Relaxed structures from a DFT study of a free-standing 0.56 nm diameter [111] nanowire of Ag (Fm-3m); 10 atoms per repeat

They can include metastable forms, forms that only their symmetry keeps from distorting, and reference structures, such as a clean host or a free molecule. Many lattices were held, and may come from another functional.

A wire (10 Ag atoms), relaxed in PBEsol:
10
Lattice="7.1102 0 0 0 16 0 0 -8 13.8564" pbc="T F F"
Ag 6.553 5.101 5.021
Ag 4.482 3.29 5.36
Ag 2.045 4.644 5.814
Ag 0 2.705 6.181
Ag 4.482 5.713 6.759
Ag 2.628 2.287 7.097
Ag 0 5.295 7.676
Ag 5.065 3.356 8.043
Ag 2.628 4.71 8.496
Ag 0.557 2.899 8.835

A wire (10 Ag atoms), relaxed in r2SCAN:
10
Lattice="7.1102 0 0 0 16 0 0 -8 13.8564" pbc="T F F"
Ag 6.551 5.115 4.997
Ag 4.479 3.276 5.338
Ag 2.047 4.656 5.793
Ag 0 2.683 6.168
Ag 4.479 5.739 6.76
Ag 2.631 2.261 7.096
Ag 0 5.317 7.689
Ag 5.063 3.344 8.064
Ag 2.631 4.724 8.518
Ag 0.559 2.885 8.86
